Relaxed point defects in Cu2ZnGeTe3S (Cm)

Each is one defect in a periodic cell, named by the atoms that it adds and removes. Nearby atoms may have rearranged, and its site needn't be the most stable one. Unless it was free, the lattice is the bulk crystal's, which may come from another functional.

Cu in place of one Zn atom (Cu25Ge12S12Te36Zn11, charge -1), relaxed in r2SCAN+rVV10:
96
Lattice="-0.0569 12.3944 -5.7782 -8.071 0 11.5635 8.2984 0 11.5494" pbc="T T T"
Te -2.03 10.34 -1.489
Te 2.044 10.408 -1.531
Cu -0.007 1.84 0.023
Cu 0.007 6.412 0.014
Cu 0.039 10.112 -0.006
Te 0.107 4.13 1.196
S 0.039 0.001 1.316
S 0.007 8.269 1.293
Ge -1.802 0.002 2.68
Zn -2.127 4.128 2.664
Ge 2.249 4.094 2.749
Ge -1.831 8.269 2.72
Zn 1.946 8.26 2.652
Te 2.103 1.986 4.247
Te -1.979 2.062 4.285
Te -1.995 6.195 4.301
Te 2.097 6.206 4.287
Te -6.09 10.327 4.311
Te -2.012 10.339 4.31
Te 2.096 10.32 4.287
Te 6.194 10.332 4.289
Cu -4.025 1.844 5.781
Cu 4.129 1.844 5.763
Cu 0.092 2.287 5.762
Cu 0.058 5.984 5.793
Cu -4.038 6.418 5.806
Cu 4.144 6.416 5.784
Cu -4.044 10.135 5.826
Cu 4.147 10.114 5.782
Cu 0.05 10.55 5.781
Te 4.244 4.124 6.946
Te 0.149 0.003 6.961
Te -3.93 4.125 6.968
Te 0.15 8.268 6.968
S -4.027 0.001 7.083
S 4.149 0.001 7.072
S 0.069 4.127 7.071
S -4.04 8.267 7.099
S 4.157 8.265 7.078
Zn -2.084 0.004 8.446
Zn -6.169 4.13 8.446
Zn 2.013 4.132 8.425
Zn -2.094 8.268 8.45
Zn 6.103 8.274 8.44
Ge -5.873 -0.001 8.502
Ge 2.304 0 8.486
Ge -1.771 4.128 8.496
Ge 6.39 4.137 8.486
Ge -5.878 8.298 8.537
Ge 2.309 8.265 8.488
Ge -1.809 12.393 8.458
Te -6.031 2.07 10.085
Te -1.952 2.061 10.087
Te 2.158 2.077 10.065
Te 6.251 2.062 10.067
Te -6.024 6.19 10.077
Te -1.94 6.202 10.08
Te 2.158 6.193 10.069
Te 6.251 6.21 10.073
Te -1.937 10.335 10.069
Te 2.159 10.334 10.074
Cu 0.112 1.846 11.559
Cu -3.987 2.261 11.598
Cu 4.205 2.284 11.564
Cu -3.982 5.979 11.585
Cu 4.206 5.984 11.571
Cu 0.112 6.417 11.568
Cu 0.11 10.112 11.564
Cu -4.002 10.551 11.552
Cu 4.219 10.551 11.551
Te 4.297 0 12.747
Te 0.211 4.129 12.743
Te -3.886 8.273 12.734
Te 4.305 8.27 12.744
Te -3.941 0.002 12.793
S 0.129 0.002 12.859
S -3.983 4.129 12.876
S 4.217 4.133 12.86
S 0.118 8.265 12.863
Cu -6.163 0.001 14.183
Zn 2.059 0.003 14.217
Zn -2.037 4.125 14.223
Zn 2.064 8.271 14.222
Ge 2.367 4.135 14.269
Ge -1.738 8.259 14.269
Te -1.877 2.059 15.846
Te 2.215 2.065 15.851
Te -1.877 6.19 15.857
Te 2.213 6.206 15.856
Cu 0.166 2.284 17.346
Cu 0.17 5.983 17.358
Cu 0.158 10.554 17.362
Te 0.268 -0.001 18.527
Te 0.275 8.264 18.533
S 0.175 4.13 18.645
Zn -1.988 0.001 20.001
